Relaxed surfaces of In2KTlWTa3O12 (P-1)

Miller indices refer to the conventional cell with roughly a = 7.5 Å, b = 7.5 Å, c = 7.5 Å, alpha = 60.0°, beta = 60.0°, gamma = 60.0°. A slab's termination, or an adsorbate's site, needn't be the most stable one. Unless it was free, the lattice is the bulk crystal's, which may come from another functional.

A (010) slab (8 In, 4 K, 48 O, 12 Ta, 4 Tl and 4 W atoms), relaxed in r2SCAN with the first 28 atoms held:
80
Lattice="7.4439 0 0 -0.0414 12.9207 0 0 0 27.8758" pbc="T T F"
K 1.857 1.103 12.041
Ta 5.579 1.103 12.041
W -0.014 4.334 12.041
Ta 3.708 4.334 12.041
Ta 1.836 7.564 12.041
K 5.558 7.564 12.041
Ta -0.035 10.794 12.041
W 3.687 10.794 12.041
O 1.804 3.825 12.415
O 0.45 6.162 12.396
O 3.236 6.218 12.411
O 5.505 10.285 12.415
O 4.151 12.622 12.396
O 6.938 12.678 12.411
O 5.59 1.681 13.938
O 4.195 4.056 13.939
O 6.956 4.052 13.89
O 1.847 8.141 13.938
O 0.453 10.517 13.939
O 3.213 10.513 13.89
In -0.001 0.04 15.12
Tl 3.721 0.04 15.12
In 1.85 3.27 15.12
Ta 5.572 3.27 15.12
Tl -0.022 6.5 15.12
In 3.7 6.5 15.12
Ta 1.829 9.731 15.12
In 5.551 9.731 15.12
O 1.888 5.467 7.566
O 5.337 12.764 7.694
Tl 3.418 8.538 8.107
In 7.273 8.549 8.237
O 5.592 9.945 8.16
In 4.065 1.575 8.569
Tl 7.332 1.75 8.631
In 5.542 4.763 8.768
In 1.79 11.579 8.924
Ta 5.516 11.583 9.08
Ta 1.849 5.41 9.317
O 3.37 4.562 10.045
O 0.327 4.547 10.06
O 1.899 7.131 10.067
O 3.965 11.127 10.102
O 7.122 11.193 10.079
O 5.548 0.521 10.184
O 5.597 4.854 11.636
O 1.857 11.312 11.641
O 4.173 2.465 11.704
O 6.972 2.519 11.653
O 0.431 8.907 11.66
O 3.226 8.971 11.667
O 7.127 2.557 16.247
O 3.384 8.819 16.194
O 0.546 8.867 16.239
O 1.966 11.281 16.218
O 4.331 2.557 16.313
O 5.627 4.955 16.277
O 5.674 9.116 17.826
O 7.051 6.758 17.942
O 0.566 0.421 17.993
O 3.371 0.423 17.981
Ta 0.03 2.253 18.046
Ta 3.735 8.696 18.012
O 1.945 2.752 18.083
Ta 5.685 5.38 18.086
O 4.375 6.823 18.396
W 0.055 8.683 18.389
W 3.785 2.2 18.54
O 1.936 8.136 18.492
O 0.525 10.481 18.452
Ta 1.948 11.918 18.461
O 5.692 1.746 18.599
O 4.304 4.086 18.59
O 3.388 10.453 18.594
O 7.02 4.099 18.706
K 1.952 5.466 19.051
K 5.691 11.908 19.189
O 7.125 8.444 20.044
O 3.511 2.037 20.206
O 1.873 12.234 20.162

A (010) slab (4 In, 2 K, 24 O, 6 Ta, 2 Tl and 2 W atoms), relaxed in r2SCAN with the first 17 atoms held:
40
Lattice="7.4455 0 0 -3.7004 6.459 0 0 0 29.1052" pbc="T T F"
O 0.471 4.021 12.709
O 1.84 1.624 12.758
O 3.208 4.015 12.756
Ta 1.838 3.209 13.938
Tl 5.561 3.209 13.938
In -0.012 6.438 13.938
In 3.711 6.438 13.938
O 0.468 2.403 15.12
O 1.836 4.794 15.118
O 3.205 2.396 15.167
O 6.935 0.242 16.647
O 4.147 0.295 16.643
O 5.501 2.632 16.662
Ta -0.038 2.125 17.017
W 3.684 2.125 17.017
K -1.888 5.355 17.017
Ta 1.834 5.355 17.017
In 2.235 3.441 8.068
O 3.846 4.581 8.922
K 5.551 1.243 10.147
O 3.138 2.5 10.397
O 0.431 2.575 10.436
O -0.696 6.266 10.418
O 1.726 4.998 10.503
Ta 3.775 4.414 10.761
Ta 1.704 1.312 10.954
W 0.007 4.626 10.964
O -1.819 3.931 11.059
O -3.314 6.316 11.104
O 3.222 3.979 17.243
O 1.835 1.604 17.315
O 0.418 4.007 17.264
O 4.051 1.963 18.789
O 1.805 5.715 18.945
O -0.467 1.965 18.968
Ta 6.29 0.58 20.058
In 5.127 3.534 20.248
Tl 2.26 1.542 20.783
O -3.378 6.395 20.865
O 5.231 1.457 21.269

A (111) slab (4 In, 2 K, 24 O, 6 Ta, 2 Tl and 2 W atoms), relaxed in r2SCAN with the first 14 atoms held:
40
Lattice="7.4662 0 0 3.7092 6.5257 0 0 0 27.7104" pbc="T T F"
Ta 1.864 3.198 11.945
Ta 5.597 3.198 11.945
In 3.719 6.461 11.945
Ta 7.452 6.461 11.945
O 2.358 1.309 12.291
O 5.113 1.313 12.306
O 3.73 3.724 12.329
O 6.111 3.474 13.864
O 8.812 3.492 13.858
O 7.469 5.827 13.852
Tl 1.875 1.001 14.984
In 5.608 1.001 14.984
K 3.73 4.264 14.984
W 7.463 4.264 14.984
O 2.989 2.376 7.648
O 5.384 1.278 8.239
K 7.723 2.353 8.611
Tl 9.536 5.352 8.856
W 3.952 1.978 9.035
In 5.357 5.478 9.209
O 3.528 0.407 9.964
O 5.063 3.215 9.974
O 2.437 2.876 10.139
O 7.436 2.683 11.525
O 6.056 5.106 11.542
O 8.826 5.116 11.544
O 7.459 2.893 16.132
O 6.046 5.177 16.104
O 8.878 5.223 16.078
O 3.731 4.916 17.813
Ta 5.641 5.324 17.93
Ta 9.27 5.342 17.916
O 1.427 0.689 18.241
O 6.117 0.675 18.188
O 8.871 3.584 18.525
O 7.467 5.922 18.48
O 6.077 3.594 18.554
Ta 7.459 2.101 18.702
In 3.581 1.746 19.274
O 7.477 1.892 20.406

A (001) slab (8 In, 4 K, 48 O, 12 Ta, 4 Tl and 4 W atoms), relaxed in r2SCAN with the first 28 atoms held:
80
Lattice="7.4999 0 0 0.1686 12.9612 0 0 0 27.7586" pbc="T T F"
Ta 1.855 1.075 11.986
Tl 5.605 1.075 11.986
Ta 3.772 4.315 11.986
W 7.522 4.315 11.986
Tl 1.939 7.556 11.986
Ta 5.689 7.556 11.986
W 3.856 10.796 11.986
Ta 7.606 10.796 11.986
O 5.689 3.829 12.344
O 7.065 6.144 12.345
O 2.024 10.31 12.344
O 3.4 12.625 12.345
O 4.301 6.188 12.354
O 0.635 12.669 12.354
O 0.472 4.038 13.837
O 4.306 10.518 13.837
O 1.863 1.622 13.886
O 3.262 4.024 13.873
O 5.698 8.102 13.886
O 7.096 10.505 13.873
Ta 1.866 3.233 15.032
In 5.616 3.233 15.032
In 3.783 6.473 15.032
K 7.533 6.473 15.032
In 1.95 9.713 15.032
Ta 5.7 9.713 15.032
K 3.868 12.953 15.032
In 7.618 12.953 15.032
O 5.557 5.463 7.534
O 2.255 12.852 7.669
O 1.853 10.048 8.068
In 7.515 8.924 8.445
K 3.893 8.527 8.457
In 3.368 1.61 8.655
K 7.413 1.894 8.763
In 2.036 4.838 8.855
Ta 2.026 11.645 9.016
In 5.686 11.773 9.067
Ta 5.683 5.403 9.281
O 7.195 4.472 9.964
O 4.145 4.578 9.997
O 5.588 7.124 10.012
O 3.583 11.11 10.013
O 0.415 11.253 10.039
O 1.873 0.528 10.135
O 0.475 2.503 11.605
O 3.261 2.455 11.632
O 1.878 4.819 11.557
O 7.085 8.917 11.577
O 4.311 8.975 11.596
O 5.7 11.298 11.563
O 1.795 4.959 16.133
O 4.131 8.81 16.091
O 6.992 8.845 16.142
O 5.586 11.276 16.108
O 0.312 2.514 16.151
O 3.128 2.527 16.206
O 4.075 0.406 17.824
O 0.411 6.747 17.827
O 1.818 9.093 17.752
O 6.878 0.391 17.918
Ta 1.764 5.367 17.949
Ta 3.79 8.682 17.908
Ta 7.465 2.217 17.953
O 5.522 2.72 17.985
O 3.104 6.796 18.24
W 7.496 8.679 18.271
O 7.005 10.471 18.345
Ta 5.596 11.927 18.331
W 3.685 2.179 18.406
O 5.57 8.123 18.382
O 4.131 10.457 18.439
O 1.742 1.713 18.471
O 3.135 4.058 18.46
O 0.425 4.076 18.564
Tl 5.51 5.486 19.19
Tl 1.838 11.918 19.284
O 0.314 8.421 19.934
O 5.61 12.216 20.038
O 3.919 1.996 20.075

A (1-10) slab (6 In, 3 K, 36 O, 9 Ta, 3 Tl and 3 W atoms), relaxed in r2SCAN with the first 28 atoms held:
60
Lattice="7.4439 0 0 0.0271 10.5669 0 0 0 26.8271" pbc="T T F"
O 4.21 1.332 11.545
O 6.971 1.307 11.503
O 0.491 9.288 11.517
O 3.278 9.251 11.562
In 1.864 2.658 12.046
Ta 5.586 2.658 12.046
Ta 1.878 7.942 12.046
K 5.6 7.942 12.046
O 6.962 3.985 12.547
O 0.478 6.633 12.53
O 4.202 4.01 12.589
O 3.264 6.596 12.574
In 3.715 0.033 13.928
Tl 7.437 0.033 13.928
O 5.568 2.056 13.933
O 1.91 4.686 13.921
W 3.728 5.317 13.928
Ta 7.45 5.317 13.928
O 5.547 5.948 13.936
O 1.889 8.578 13.924
O 4.192 4.038 15.282
O 6.979 4.001 15.327
O 0.494 6.649 15.31
O 3.255 6.623 15.267
K 1.857 2.692 15.811
Ta 5.579 2.692 15.811
Ta 1.87 7.975 15.811
In 5.592 7.975 15.811
O 5.586 3.413 7.172
O 1.887 7.015 7.23
K 1.847 2.439 7.69
In 5.633 7.992 8.058
O 7.134 1.279 8.633
Ta 5.592 2.356 8.572
Ta 1.872 8.156 8.556
O 4.018 1.329 8.671
O 0.291 9.201 8.654
O 3.45 9.201 8.672
O 1.826 0.535 10.086
Tl 3.652 5.219 10.062
O 5.625 9.987 10.097
O 5.608 3.386 10.165
O 1.881 7.188 10.174
Ta 3.738 10.56 10.2
W 7.466 10.558 10.172
In 0.097 5.208 10.294
O 3.976 1.28 15.59
O 6.98 1.409 16.291
O 0.536 9.262 16.323
O 3.394 9.381 16.277
Ta 3.853 0.445 17.265
O 4.716 2.34 17.514
O 1.975 7.208 17.578
O 2.034 0.701 17.744
O 5.573 10.275 17.815
Tl 3.811 5.669 17.897
W 0.033 0.245 17.961
In 7.418 7.345 18.474
O 0.383 9.43 19.036
O 7.277 1.522 19.064
